Relaxed structures from a DFT study of interstitial O near the interface of HfO2/SiO2 on Si(001)

They can include metastable forms and reference structures, such as a clean host or a free molecule. Learned potentials proposed many of the starting structures, and made any amorphous part.

A periodic cell (H4Hf33O131Si122, charge -2), relaxed in r2SCAN:
290
Lattice="10.8885 0 0 0 10.8885 0 1.0762 -0.3654 37.9438" pbc="T T T"
O 2.835 2.756 0.109
O 8.299 8.132 0.158
Si 4.018 3.875 0.291
Si 9.446 9.285 0.265
Si 1.584 1.753 0.426
Si 1.991 7.071 0.39
Si 4.083 9.406 0.424
Si 7.188 6.993 0.5
Si 7.497 1.821 0.587
Si 9.161 3.594 0.616
Si 0.223 8.168 1.542
Si 2.808 0.074 1.614
Si 8.472 0.039 1.713
Si 5.654 2.806 1.652
Si 3.016 5.485 1.722
Si 5.617 8.215 1.738
Si 8.288 5.408 1.797
Si 0.088 2.783 1.851
Si 4.247 1.408 2.974
Si 9.761 6.821 2.997
Si 1.504 9.559 2.997
Si 7.014 9.6 3.041
Si 1.54 4.184 3.068
Si 4.322 6.833 3.131
Si 9.765 1.317 3.195
Si 6.897 4.135 3.159
Si 8.38 8.196 4.349
Si 5.605 0.056 4.365
Si 8.321 2.732 4.411
Si 2.903 2.767 4.361
Si 0.19 5.517 4.428
Si 2.885 8.219 4.366
Si 0.235 -0.028 4.484
Si 5.619 5.501 4.526
Si 4.253 9.575 5.743
Si 1.581 1.404 5.772
Si 6.953 1.396 5.76
Si 4.22 4.111 5.787
Si 9.7 4.117 5.752
Si 1.543 6.877 5.765
Si 7.032 6.879 5.786
Si 9.707 9.522 5.78
Si 2.92 0.05 7.126
Si 8.327 0.026 7.073
Si 5.608 2.759 7.101
Si 11.071 2.76 7.095
Si 2.878 5.501 7.104
Si 8.368 5.493 7.119
Si 5.627 8.225 7.103
Si 11.065 8.184 7.132
Si 9.675 1.397 8.43
Si 6.963 4.138 8.44
Si 4.275 1.417 8.489
Si 1.524 4.149 8.462
Si 4.255 6.848 8.458
Si 9.715 6.838 8.511
Si 1.533 9.561 8.462
Si 6.991 9.58 8.47
Si 11.009 0.01 9.768
Si 5.65 0.06 9.816
Si 2.915 2.819 9.793
Si 8.317 2.777 9.764
Si 5.613 5.487 9.809
Si 2.905 8.211 9.807
Si 8.331 8.206 9.828
Si 11.066 5.474 9.856
Si 1.507 1.41 11.015
Si 4.303 9.563 11.143
Si 6.975 1.461 11.175
Si 9.649 4.107 11.16
Si 4.271 4.16 11.224
Si 6.962 6.839 11.179
Si 1.545 6.862 11.194
Si 9.658 9.577 11.214
Si 2.895 0.101 12.329
Si 11.025 2.674 12.393
Si 8.284 0.093 12.545
Si 8.302 5.475 12.534
Si 11.052 8.213 12.546
Si 5.629 2.784 12.59
Si 2.934 5.559 12.58
Si 5.633 8.204 12.557
Si 1.498 4.063 13.674
Si 1.625 9.627 13.718
Si 4.178 1.383 13.822
Si 9.755 1.335 13.892
Si 9.718 6.797 13.896
Si 6.839 9.727 13.931
Si 6.985 4.128 13.996
Si 4.25 6.948 14.029
Si 2.563 2.535 15.03
Si 10.912 5.176 15.038
O 7.883 9.183 15.099
Si 4.983 10.514 15.134
Si 0.52 0.183 15.161
Si 8.706 2.973 15.157
Si 3.258 8.81 15.172
Si 5.858 5.78 15.29
O 1.509 1.415 15.607
Si 8.372 7.718 15.578
O 9.805 4.101 15.67
O 7.058 6.788 15.756
H 0.799 5.806 16.133
O 3.089 3.286 16.383
H 5.364 0.05 16.514
O 8.191 2.184 16.504
O 11.204 10.24 16.583
O 5.164 5.383 16.721
O 2.509 8.673 16.666
O 9 7.902 17.067
Si 1.31 9.358 17.537
Si 2.671 3.315 17.94
O 6.559 3.553 17.946
Si 7.919 2.677 18.015
O 1.147 3.883 18.112
Si 5.373 4.634 18.124
O 10.183 5.824 18.099
Si 9.914 7.402 18.289
O 11.31 8.214 18.27
O 9.305 3.384 18.526
O 2.78 1.836 18.565
O 3.895 4.156 18.623
Si 10.596 4.382 18.705
O 1.986 10.241 18.719
O 7.497 1.455 18.968
O 5.965 5.568 19.317
Si 2.139 0.738 19.544
O 9.11 7.65 19.705
O 0.651 1.3 19.928
O 6.754 10.02 19.997
Si 7.61 0.503 20.256
O 10.803 4.608 20.285
O 9.215 0.236 20.425
Si 6.419 5.16 20.821
O 3 0.559 20.895
Si 10.461 1.014 21.072
O 7.869 4.508 21.088
Si 9.251 7.94 21.29
Hf 6.046 8.761 21.323
O 5.318 4.128 21.458
O 6.421 6.622 21.543
O 7.162 1.159 21.656
O 3.286 5.725 21.698
O 10.389 8.937 21.655
O 10.06 2.374 21.938
Hf 9.746 4.418 21.869
O 4.186 8.196 21.879
O 7.896 8.515 22.087
O 2.881 3.116 22.188
Si 3.924 4.332 22.221
O 9.382 6.537 22.15
O 1.586 7.674 22.17
O 11.115 0.259 22.352
Si 3.052 7.162 22.389
O 5.472 10.223 22.584
Hf 3.187 1.02 22.82
O 11.316 4.778 23.181
Hf 0.742 9.216 23.159
O 2.636 9.928 23.296
Hf 7.606 6.603 23.37
Hf 6.638 0.816 23.545
O 4.971 1.928 23.565
O 1.618 1.793 23.768
O 6.489 4.977 23.85
O 3.878 4.557 23.883
Hf 10.469 1.515 23.98
O 8.443 1.962 24.032
O 8.879 4.833 23.993
O 3.381 7.183 24.063
O 5.91 7.588 24.064
Hf 4.476 9.18 24.148
Hf 1.877 3.799 24.21
O 11.492 7.808 24.682
Hf 10.454 6.013 24.753
O 8.754 7.437 24.812
O 10.668 10.575 24.754
O 6.238 10.127 24.918
Hf 7.517 3.576 25.042
Hf 5.061 5.904 25.013
O 3.74 0.325 25.056
O 11.018 3.047 25.285
O 1.403 5.464 25.49
O 6.603 1.654 25.56
Hf 4.547 2.185 25.696
O 2.724 3.003 25.951
O 5.607 4.001 25.976
Hf 2.178 7.303 26.039
O 3.737 8.753 26.048
O 6.717 6.268 26.344
O 3.779 6.01 26.535
O 8.611 9.768 26.541
O 9.818 5.988 26.631
Hf 6.807 -0.247 26.783
Hf 8.314 7.589 26.804
Hf 10.531 10.403 26.813
O 1.468 0.761 26.875
O 8.016 3.751 26.929
O 1.298 9.108 26.887
Hf 3.047 10.47 26.91
O 9.937 1.438 27.058
Hf 0.955 2.699 27.185
O 4.73 0.887 27.362
O 6.524 8.798 27.582
Hf 6.524 4.911 27.912
O 9.992 7.95 28.03
O 1.961 6.896 28.093
O 7.286 1.127 28.217
O 10.402 3.905 28.224
Hf 8.889 2.485 28.395
O 2.241 3.793 28.352
O 4.901 3.71 28.516
Hf 3.406 5.458 28.525
O 8.043 6.169 28.565
Hf 9.974 5.848 28.761
O 5.242 6.398 28.87
O 2.781 9.717 28.883
O 10.631 10.328 28.896
Hf 0.853 8.507 28.994
Hf 5.6 1.881 29.197
O 0.931 1.861 29.368
O 7.308 3.465 29.415
Hf 5.773 8.332 29.404
O 5.419 10.489 29.674
O 3.73 1.507 29.897
O 11.077 6.935 30.127
Hf 2.36 2.968 30.223
O 9.288 1.879 30.294
O 2.903 5.119 30.407
O 7.388 8.209 30.386
Hf 3.613 10.367 30.533
Hf 10.905 0.486 30.605
O 9.541 4.664 30.752
O 4.408 8.476 30.906
O 0.928 9.359 30.905
O 5.851 2.505 31.245
Hf 7.927 3.243 31.407
O 1.95 0.858 31.615
O 1.053 3.682 31.674
Si 10.575 4.501 31.975
Si 7.714 8.4 31.956
O 3.502 3.378 32.085
O 7.068 4.93 32.078
O 9.174 7.833 32.21
Hf 11.168 7.866 32.157
O 9.881 0.093 32.295
O 2.393 7.211 32.273
O 7.468 9.946 32.335
Si 4.836 2.598 32.523
Hf 2.513 5.182 32.483
O 7.804 1.702 32.632
O 11.237 5.812 32.636
O 3.209 9.838 32.713
O 6.501 7.587 32.768
Si 8.408 0.247 32.943
O 4.264 1.112 32.886
Si 2.748 0.476 33.006
O 4.722 5.943 32.954
Hf 4.053 7.953 32.974
O 9.748 3.597 33.075
Si 6.372 5.933 33.103
O 5.44 3.318 33.854
O 11.181 8.732 33.935
O 1.917 0.782 34.319
O 2.437 5.209 34.44
O 7.18 5.83 34.512
O 8.253 0.076 34.564
Si 9.969 3.445 34.743
O 3.407 7.624 34.824
O 11.497 2.887 35.063
O 9.243 7.473 35.231
O 3.474 2.546 35.313
O 8.767 2.52 35.255
O 9.628 4.923 35.284
Si 5.101 2.807 35.388
Si 10.736 8.152 35.371
O 6.182 1.574 35.523
Si 1.945 1.961 35.452
Si 8.473 6.067 35.487
Si 2.43 6.465 35.461
Si 7.795 1.251 35.581
O 11.805 6.989 35.716
O 5.424 3.822 36.618
O 10.793 9.236 36.601
O 1.85 1.273 36.908
O 2.846 5.906 36.923
O 7.845 6.008 36.977
O 8.139 0.798 37.075
H 10.709 3.646 37.221
H 5.803 9.615 37.152
O 4.078 7.908 37.87

A periodic cell (H4Hf33O131Si122), relaxed in r2SCAN:
290
Lattice="10.8885 0 0 0 10.8885 0 1.0762 -0.3654 37.9438" pbc="T T T"
O 2.818 2.746 0.145
O 8.274 8.134 0.193
Si 4.008 3.858 0.284
Si 9.434 9.273 0.255
Si 1.558 1.745 0.413
Si 1.969 7.053 0.366
Si 4.057 9.405 0.432
Si 7.168 6.981 0.486
Si 7.48 1.808 0.562
Si 9.143 3.594 0.61
Si 0.201 8.146 1.547
Si 2.778 0.066 1.631
Si 8.446 0.027 1.712
Si 5.636 2.78 1.657
Si 2.991 5.47 1.718
Si 5.59 8.201 1.742
Si 8.263 5.398 1.807
Si 0.061 2.773 1.854
Si 4.222 1.392 2.994
Si 9.734 6.809 3.018
Si 1.475 9.541 3.012
Si 6.984 9.587 3.05
Si 1.515 4.173 3.078
Si 4.292 6.817 3.135
Si 9.733 1.309 3.2
Si 6.875 4.114 3.167
Si 5.576 0.036 4.402
Si 2.874 2.754 4.396
Si 2.857 8.2 4.402
Si 8.344 8.185 4.388
Si 0.195 -0.04 4.509
Si 8.293 2.717 4.455
Si 0.165 5.499 4.462
Si 5.587 5.478 4.547
Si 1.539 1.39 5.809
Si 6.922 1.377 5.809
Si 4.192 4.099 5.828
Si 9.67 4.103 5.798
Si 1.512 6.864 5.813
Si 6.991 6.855 5.825
Si 9.667 9.521 5.823
Si 4.222 9.556 5.787
Si 2.878 0.031 7.182
Si 8.293 0.014 7.159
Si 5.577 2.749 7.169
Si 11.026 2.736 7.167
Si 2.85 5.486 7.173
Si 8.33 5.472 7.184
Si 5.59 8.203 7.173
Si 11.021 8.178 7.193
Si 4.237 1.397 8.542
Si 9.639 1.379 8.541
Si 1.472 4.142 8.521
Si 6.939 4.114 8.531
Si 4.226 6.825 8.549
Si 1.482 9.556 8.535
Si 6.955 9.555 8.549
Si 9.669 6.829 8.577
Si 2.86 2.799 9.845
Si 5.609 0.04 9.895
Si 10.967 -0.018 9.907
Si 8.284 2.763 9.912
Si 5.608 5.471 9.922
Si 11.015 5.47 9.94
Si 2.838 8.189 9.893
Si 8.29 8.18 9.941
Si 1.473 1.416 11.121
Si 4.251 9.536 11.203
Si 6.936 1.402 11.297
Si 4.217 4.126 11.263
Si 9.62 4.136 11.3
Si 1.473 6.849 11.302
Si 6.959 6.813 11.339
Si 9.617 9.513 11.365
Si 2.861 0.079 12.409
Si 11.011 2.71 12.523
Si 5.533 2.745 12.646
Si 2.901 5.536 12.622
Si 5.56 8.195 12.648
Si 8.236 0.023 12.708
Si 8.319 5.484 12.779
Si 10.997 8.147 12.76
Si 1.51 4.098 13.802
Si 1.561 9.659 13.804
Si 4.138 1.324 13.921
Si 9.698 1.368 13.965
Si 6.826 4.111 14.05
Si 4.147 6.933 14.094
Si 6.79 9.615 14.094
Si 9.614 6.899 14.296
H 0.649 4.984 14.616
Si 2.569 2.534 15.135
Si 0.462 0.244 15.241
Si 8.446 2.876 15.212
Si 3.147 8.775 15.257
Si 4.926 10.454 15.276
Si 5.752 5.798 15.366
Si 7.944 8.12 15.476
O 1.428 1.49 15.665
O 9.248 4.181 15.784
O 6.846 6.939 15.789
Si 9.959 5.538 16.288
O 8.164 1.952 16.544
O 3.195 3.153 16.496
H 5.273 0.005 16.656
O 2.311 8.557 16.686
O 11.159 10.331 16.66
O 5.142 5.268 16.783
O 8.467 8.686 16.956
O 11.219 5 17.181
O 9.107 6.284 17.491
Si 1.121 9.262 17.559
O 7.061 3.833 17.845
Si 8.16 2.654 18.013
Si 9.316 7.8 18.046
O 10.896 8.178 18.031
Si 3.045 2.916 18.085
Si 5.627 4.521 18.125
O 9.695 3.112 18.399
O 3.025 1.343 18.465
Si 11.039 4.101 18.538
O 1.648 3.487 18.666
O 4.405 3.591 18.668
O 1.833 9.938 18.85
O 7.469 1.653 19.061
O 5.963 5.565 19.311
Si 2.181 0.479 19.545
O 8.784 7.898 19.594
O 0.749 1.196 19.862
O 10.755 4.87 19.936
O 6.723 10.13 19.971
O 9.227 0.304 20.306
Si 7.617 0.584 20.253
Si 6.476 5.204 20.801
O 3.01 0.398 20.924
Si 10.488 1.057 20.966
O 7.93 4.543 21.01
Si 9.192 8.061 21.167
Hf 6.064 8.843 21.298
O 5.402 4.172 21.477
O 6.481 6.691 21.485
O 10.44 8.945 21.463
Hf 9.86 4.552 21.627
O 3.332 5.745 21.643
O 7.226 1.171 21.693
O 10.152 2.483 21.755
O 4.222 8.232 21.86
O 9.352 6.619 21.966
O 2.966 3.114 22.128
O 1.621 7.699 22.1
O 7.91 8.642 22.084
Si 3.981 4.356 22.181
O 11.027 0.281 22.291
Si 3.083 7.182 22.336
O 5.42 10.307 22.572
Hf 3.236 1.008 22.798
O 11.361 4.83 23.051
Hf 0.734 9.226 23.058
Hf 7.655 6.648 23.304
O 2.612 9.934 23.306
Hf 6.652 0.843 23.554
O 4.99 1.971 23.579
O 1.642 1.814 23.668
O 3.9 4.598 23.834
O 6.538 5.028 23.802
Hf 10.485 1.56 23.883
O 8.929 4.897 23.891
O 8.478 2.017 23.973
O 3.404 7.206 24.015
O 5.938 7.621 24.019
Hf 1.9 3.83 24.116
Hf 4.494 9.184 24.107
O 11.51 7.832 24.601
Hf 10.484 6.027 24.697
O 10.676 10.638 24.695
O 8.796 7.467 24.756
O 6.267 10.143 24.892
O 3.768 0.355 25.016
Hf 7.585 3.632 24.973
Hf 5.098 5.932 24.961
O 11.056 3.093 25.202
O 1.439 5.483 25.408
O 6.66 1.677 25.54
Hf 4.609 2.222 25.699
O 2.77 3.013 25.849
O 5.655 4.025 25.905
Hf 2.201 7.326 25.97
O 3.761 8.78 26.005
O 6.75 6.29 26.303
O 3.806 6.035 26.479
O 8.656 9.783 26.501
O 9.851 6.005 26.574
Hf 10.573 10.45 26.745
Hf 6.871 -0.234 26.754
O 1.507 0.794 26.819
Hf 8.353 7.597 26.755
O 1.32 9.132 26.827
O 8.052 3.773 26.88
Hf 3.067 10.487 26.868
O 9.977 1.48 27.011
Hf 0.983 2.733 27.11
O 4.74 0.896 27.322
O 6.55 8.825 27.547
Hf 6.558 4.924 27.863
O 1.976 6.907 28.029
O 10.016 7.947 27.997
O 7.313 1.144 28.187
O 10.442 3.929 28.177
O 2.291 3.791 28.282
Hf 8.924 2.513 28.358
O 4.95 3.673 28.419
Hf 3.417 5.479 28.462
O 8.074 6.179 28.519
Hf 10.005 5.868 28.726
O 5.262 6.395 28.823
O 2.812 9.732 28.831
O 10.662 10.345 28.837
Hf 0.873 8.526 28.945
Hf 5.635 1.89 29.187
O 0.957 1.878 29.325
O 7.337 3.483 29.383
Hf 5.795 8.336 29.368
O 5.438 10.497 29.639
O 3.761 1.521 29.874
O 11.111 6.954 30.091
Hf 2.384 2.983 30.174
O 9.316 1.895 30.253
O 2.926 5.127 30.348
O 7.404 8.208 30.355
Hf 3.631 10.375 30.495
Hf 10.93 0.5 30.556
O 9.57 4.677 30.721
O 4.431 8.486 30.871
O 0.96 9.377 30.857
O 5.881 2.516 31.224
Hf 7.96 3.259 31.374
O 1.972 0.874 31.582
O 1.085 3.703 31.635
Si 10.606 4.519 31.942
Si 7.738 8.411 31.922
O 3.533 3.4 32.041
O 7.097 4.936 32.064
Hf 11.192 7.887 32.118
O 2.42 7.23 32.239
O 9.2 7.85 32.176
O 9.91 0.097 32.251
O 7.492 9.96 32.297
Hf 2.543 5.201 32.436
Si 4.856 2.616 32.497
O 7.843 1.718 32.604
O 11.264 5.833 32.6
O 6.529 7.599 32.744
O 3.233 9.854 32.681
Si 8.439 0.256 32.902
O 4.279 1.136 32.873
O 4.744 5.958 32.919
Hf 4.077 7.97 32.942
Si 2.766 0.492 32.974
O 9.785 3.613 33.05
Si 6.394 5.946 33.076
O 5.446 3.332 33.84
O 11.197 8.73 33.917
O 1.935 0.791 34.292
O 2.456 5.213 34.4
O 8.284 0.082 34.528
O 7.189 5.84 34.498
Si 9.991 3.454 34.712
O 3.43 7.627 34.8
O 11.513 2.895 35.061
O 8.793 2.526 35.235
O 9.256 7.473 35.233
O 3.49 2.539 35.323
O 9.642 4.925 35.273
Si 10.754 8.145 35.348
Si 1.957 1.961 35.429
Si 5.115 2.803 35.365
Si 2.451 6.465 35.422
Si 7.82 1.256 35.539
O 6.206 1.578 35.498
Si 8.484 6.066 35.466
O 11.83 6.992 35.707
O 5.428 3.796 36.625
O 10.794 9.217 36.603
O 1.846 1.273 36.895
O 2.862 5.9 36.895
O 8.151 0.803 37.046
O 7.855 5.997 36.964
H 10.703 3.648 37.222
H 5.781 9.623 37.169
O 4.047 7.911 37.892

A periodic cell (H4Hf33O131Si122), relaxed in r2SCAN:
290
Lattice="10.8885 0 0 0 10.8885 0 1.0762 -0.3654 37.9438" pbc="T T T"
O 2.833 2.761 0.128
O 8.293 8.145 0.174
Si 9.446 9.293 0.239
Si 4.019 3.88 0.268
Si 1.576 1.759 0.406
Si 1.986 7.069 0.361
Si 4.076 9.414 0.387
Si 7.498 1.825 0.55
Si 7.183 6.997 0.473
Si 9.164 3.608 0.579
Si 0.221 8.172 1.519
Si 2.806 0.078 1.592
Si 5.657 2.807 1.63
Si 8.471 0.049 1.691
Si 3.015 5.491 1.702
Si 5.609 8.225 1.71
Si 0.081 2.796 1.832
Si 8.29 5.413 1.774
Si 4.248 1.409 2.95
Si 1.537 4.192 3.045
Si 9.76 6.826 2.974
Si 1.504 9.561 2.974
Si 7.008 9.608 3.011
Si 6.904 4.135 3.134
Si 4.322 6.84 3.105
Si 9.761 1.328 3.172
Si 2.902 2.772 4.347
Si 8.374 8.205 4.334
Si 5.603 0.059 4.354
Si 8.323 2.739 4.417
Si 0.19 5.523 4.415
Si 2.886 8.222 4.361
Si 0.231 -0.02 4.469
Si 5.622 5.502 4.509
Si 9.704 4.129 5.748
Si 4.254 9.581 5.735
Si 1.576 1.41 5.759
Si 6.948 1.398 5.753
Si 4.22 4.118 5.772
Si 1.54 6.88 5.758
Si 7.029 6.883 5.771
Si 9.701 9.532 5.766
Si 8.325 0.03 7.083
Si 2.917 0.057 7.129
Si 5.603 2.768 7.107
Si 11.072 2.766 7.104
Si 2.878 5.505 7.11
Si 8.365 5.502 7.124
Si 5.627 8.23 7.11
Si 11.059 8.194 7.133
Si 9.676 1.4 8.438
Si 6.96 4.146 8.446
Si 4.274 1.421 8.492
Si 1.527 4.153 8.471
Si 4.256 6.85 8.466
Si 9.714 6.844 8.516
Si 1.529 9.569 8.464
Si 6.99 9.583 8.479
Si 11.01 0.014 9.793
Si 5.648 0.066 9.834
Si 2.917 2.822 9.817
Si 8.315 2.784 9.785
Si 5.613 5.49 9.833
Si 2.899 8.216 9.824
Si 11.066 5.48 9.872
Si 8.331 8.211 9.853
Si 1.508 1.415 11.039
Si 6.97 1.468 11.195
Si 9.649 4.117 11.177
Si 4.27 4.165 11.249
Si 6.961 6.844 11.204
Si 1.539 6.869 11.213
Si 4.298 9.572 11.158
Si 9.656 9.582 11.238
Si 2.896 0.106 12.362
Si 11.023 2.681 12.422
Si 8.278 0.101 12.571
Si 5.627 2.788 12.624
Si 8.304 5.479 12.569
Si 2.927 5.566 12.605
Si 5.629 8.214 12.584
Si 11.05 8.216 12.578
Si 1.498 4.067 13.7
Si 1.627 9.629 13.743
Si 9.753 1.338 13.916
Si 4.181 1.382 13.856
Si 9.724 6.798 13.93
Si 6.987 4.132 14.027
Si 4.248 6.95 14.049
Si 6.834 9.737 13.96
Si 2.563 2.538 15.058
Si 10.921 5.178 15.073
O 7.898 9.192 15.101
Si 0.517 0.183 15.187
Si 8.707 2.973 15.191
Si 3.255 8.806 15.204
Si 4.983 10.515 15.175
Si 5.854 5.786 15.316
O 1.504 1.418 15.619
Si 8.371 7.729 15.604
O 9.809 4.102 15.685
O 7.049 6.807 15.753
H 0.815 5.81 16.159
O 3.087 3.3 16.396
O 8.193 2.177 16.523
H 5.365 0.055 16.551
O 11.198 10.231 16.594
O 5.152 5.397 16.736
O 2.495 8.66 16.68
O 8.991 7.911 17.087
Si 1.301 9.351 17.558
O 6.553 3.562 17.929
Si 7.91 2.684 18.034
Si 2.665 3.325 17.958
O 1.139 3.89 18.112
Si 5.369 4.64 18.138
O 10.171 5.827 18.097
Si 9.903 7.402 18.311
O 11.3 8.212 18.287
O 9.299 3.391 18.535
O 2.775 1.84 18.564
O 3.891 4.164 18.637
Si 10.59 4.389 18.715
O 1.987 10.244 18.718
O 7.477 1.47 18.985
O 5.972 5.573 19.32
Si 2.131 0.743 19.543
O 9.097 7.649 19.719
O 0.643 1.303 19.92
O 6.747 10.028 20.007
Si 7.6 0.512 20.27
O 10.806 4.622 20.289
O 9.205 0.249 20.432
Si 6.421 5.169 20.827
O 2.997 0.556 20.889
Si 10.458 1.022 21.072
O 7.871 4.517 21.09
Si 9.247 7.95 21.302
Hf 6.045 8.77 21.334
O 5.319 4.134 21.455
O 6.422 6.633 21.544
O 7.147 1.168 21.669
O 3.284 5.733 21.683
O 10.385 8.95 21.653
O 10.061 2.381 21.94
Hf 9.745 4.426 21.872
O 4.189 8.204 21.897
O 7.893 8.527 22.101
O 2.882 3.118 22.18
Si 3.92 4.34 22.209
O 9.382 6.546 22.159
O 1.586 7.683 22.163
O 11.126 0.269 22.346
Si 3.048 7.164 22.385
O 5.444 10.245 22.593
Hf 3.18 1.018 22.804
O 11.32 4.787 23.177
Hf 0.741 9.22 23.156
O 2.636 9.934 23.304
Hf 7.607 6.606 23.373
Hf 6.618 0.824 23.552
O 4.939 1.93 23.59
O 1.63 1.797 23.766
O 6.494 4.976 23.843
O 3.87 4.571 23.868
Hf 10.472 1.518 23.976
O 8.442 1.956 24.035
O 8.885 4.831 23.99
O 3.376 7.183 24.061
O 5.908 7.588 24.069
Hf 4.475 9.17 24.144
Hf 1.876 3.809 24.201
O 11.495 7.808 24.679
O 10.665 10.577 24.745
Hf 10.456 6.016 24.751
O 8.756 7.434 24.816
O 6.247 10.127 24.911
Hf 7.529 3.579 25.039
Hf 5.062 5.896 25.005
O 3.743 0.321 25.075
O 11.026 3.048 25.279
O 1.404 5.46 25.49
O 6.606 1.648 25.565
Hf 4.566 2.178 25.732
O 2.745 2.993 25.927
O 5.611 3.988 25.956
Hf 2.183 7.298 26.029
O 3.739 8.755 26.044
O 6.722 6.252 26.341
O 3.784 6.003 26.527
O 8.624 9.753 26.538
O 9.816 5.977 26.628
Hf 8.319 7.569 26.805
Hf 10.543 10.401 26.805
Hf 6.844 10.629 26.776
O 1.474 0.756 26.861
O 8.018 3.74 26.93
O 1.303 9.102 26.882
Hf 3.041 10.458 26.915
O 9.94 1.432 27.048
Hf 0.959 2.695 27.177
O 4.708 0.88 27.369
O 6.51 8.802 27.571
Hf 6.529 4.9 27.912
O 9.995 7.932 28.032
O 1.969 6.889 28.087
O 7.283 1.116 28.212
O 10.409 3.894 28.219
O 2.255 3.777 28.337
Hf 8.896 2.476 28.394
O 4.918 3.662 28.479
Hf 3.402 5.452 28.512
O 8.045 6.157 28.564
Hf 9.976 5.836 28.763
O 5.243 6.377 28.865
O 2.79 9.706 28.878
O 10.636 10.318 28.886
Hf 0.856 8.496 28.988
Hf 5.609 1.865 29.218
O 0.936 1.849 29.357
O 7.313 3.452 29.417
Hf 5.772 8.32 29.399
O 5.42 10.478 29.676
O 3.737 1.497 29.909
O 11.087 6.922 30.124
Hf 2.363 2.956 30.216
O 9.294 1.869 30.29
O 2.913 5.102 30.395
O 7.39 8.197 30.372
Hf 3.614 10.355 30.533
Hf 10.909 0.475 30.597
O 9.545 4.658 30.742
O 4.409 8.462 30.899
O 0.936 9.35 30.895
O 5.856 2.492 31.248
Hf 7.936 3.235 31.405
O 1.95 0.85 31.613
O 1.056 3.678 31.664
Si 7.716 8.391 31.943
Si 10.58 4.497 31.962
O 3.502 3.368 32.081
O 7.071 4.919 32.072
Hf 11.17 7.857 32.143
O 9.176 7.826 32.203
O 9.886 0.078 32.287
O 2.397 7.203 32.265
O 7.467 9.938 32.321
Si 4.834 2.589 32.519
Hf 2.517 5.175 32.469
O 7.811 1.694 32.632
O 11.238 5.805 32.631
O 3.213 9.829 32.709
O 6.502 7.578 32.755
Si 8.411 0.234 32.928
O 4.264 1.106 32.896
O 4.722 5.934 32.947
Si 2.749 0.467 33.002
Hf 4.057 7.944 32.963
O 9.749 3.59 33.062
Si 6.372 5.926 33.089
O 5.441 3.314 33.847
O 11.194 8.722 33.925
O 1.919 0.773 34.317
O 2.431 5.196 34.431
O 7.181 5.826 34.502
O 8.255 0.062 34.553
Si 9.969 3.439 34.724
O 3.41 7.614 34.82
O 11.495 2.883 35.058
O 9.249 7.468 35.23
O 3.475 2.541 35.322
O 8.771 2.514 35.251
O 9.63 4.915 35.276
Si 1.943 1.96 35.435
Si 5.102 2.8 35.373
Si 2.43 6.455 35.442
Si 10.744 8.144 35.354
O 6.183 1.57 35.523
Si 8.477 6.062 35.464
Si 7.797 1.244 35.554
O 11.812 6.987 35.729
O 5.425 3.817 36.607
O 10.79 9.237 36.586
O 1.842 1.28 36.902
O 2.852 5.891 36.909
O 7.85 6.005 36.962
O 8.141 0.79 37.056
H 5.795 9.622 37.118
H 10.732 3.664 37.196
O 4.067 7.914 37.86
